Relaxed structures: Rb2TiCl4Br2

In Rb2TiCl4Br2, every Ti atom was replaced by Zr, Sn or Hf. Each began in the structure of Rb2TiCl4Br2, and the atoms and the lattice relaxed within its symmetry.

Rb2TiCl4Br2 (I4/mmm), relaxed in r2SCAN (our DFT code):
{"group": "I4/mmm", "cell": {"a": 7.216, "c": 10.231}, "sites": [["Br", "4e", 0, 0, 0.2474], ["Cl", "8h", 0.2298, 0.2298, 0], ["Rb", "4d", 0, 0.5, 0.25], ["Ti", "2a", 0, 0, 0]]}

Rb2TiCl4Br2 (I4/mmm), relaxed in GAM (VASP):
{"group": "I4/mmm", "cell": {"a": 7.34, "c": 10.294}, "sites": [["Br", "4e", 0, 0, 0.2487], ["Cl", "8h", 0.2271, 0.2271, 0], ["Rb", "4d", 0, 0.5, 0.25], ["Ti", "2a", 0, 0, 0]]}

Rb2ZrCl4Br2 (I4/mmm), relaxed in PBEsol (our DFT code):
{"group": "I4/mmm", "cell": {"a": 7.258, "c": 10.38}, "sites": [["Br", "4e", 0, 0, 0.253], ["Cl", "8h", 0.2389, 0.2389, 0], ["Rb", "4d", 0, 0.5, 0.25], ["Zr", "2a", 0, 0, 0]]}

Rb2ZrCl4Br2 (I4/mmm), relaxed in GAM (VASP):
{"group": "I4/mmm", "cell": {"a": 7.446, "c": 10.591}, "sites": [["Br", "4e", 0, 0, 0.252], ["Cl", "8h", 0.235, 0.235, 0], ["Rb", "4d", 0, 0.5, 0.25], ["Zr", "2a", 0, 0, 0]]}

Rb2SnCl4Br2 (I4/mmm), relaxed in GAM (VASP):
{"group": "I4/mmm", "cell": {"a": 7.499, "c": 10.417}, "sites": [["Br", "4e", 0, 0, 0.2532], ["Cl", "8h", 0.2343, 0.2343, 0], ["Rb", "4d", 0, 0.5, 0.25], ["Sn", "2a", 0, 0, 0]]}

Rb2HfCl4Br2 (I4/mmm), relaxed in PBEsol (our DFT code):
{"group": "I4/mmm", "cell": {"a": 7.247, "c": 10.361}, "sites": [["Br", "4e", 0, 0, 0.2518], ["Cl", "8h", 0.2377, 0.2377, 0], ["Hf", "2a", 0, 0, 0], ["Rb", "4d", 0, 0.5, 0.25]]}

Rb2HfCl4Br2 (I4/mmm), relaxed in GAM (VASP):
{"group": "I4/mmm", "cell": {"a": 7.428, "c": 10.573}, "sites": [["Br", "4e", 0, 0, 0.2502], ["Cl", "8h", 0.2331, 0.2331, 0], ["Hf", "2a", 0, 0, 0], ["Rb", "4d", 0, 0.5, 0.25]]}

Rb2ZrCl4Br2 (I4/mmm), held on the lattice of Rb2TiCl4Br2, relaxed in r2SCAN (our DFT code):
{"group": "I4/mmm", "cell": {"a": 7.216, "c": 10.23}, "sites": [["Br", "4e", 0, 0, 0.2567], ["Cl", "8h", 0.2413, 0.2413, 0], ["Rb", "4d", 0, 0.5, 0.25], ["Zr", "2a", 0, 0, 0]]}

Rb2ZrCl4Br2 (I4/mmm), held on the lattice of Rb2TiCl4Br2, relaxed in PBEsol (our DFT code):
{"group": "I4/mmm", "cell": {"a": 7.135, "c": 10.099}, "sites": [["Br", "4e", 0, 0, 0.2585], ["Cl", "8h", 0.2426, 0.2426, 0], ["Rb", "4d", 0, 0.5, 0.25], ["Zr", "2a", 0, 0, 0]]}

Rb2ZrCl4Br2 (I4/mmm), held on the lattice of Rb2TiCl4Br2, relaxed in GAM (VASP):
{"group": "I4/mmm", "cell": {"a": 7.337, "c": 10.301}, "sites": [["Br", "4e", 0, 0, 0.2572], ["Cl", "8h", 0.2381, 0.2381, 0], ["Rb", "4d", 0, 0.5, 0.25], ["Zr", "2a", 0, 0, 0]]}
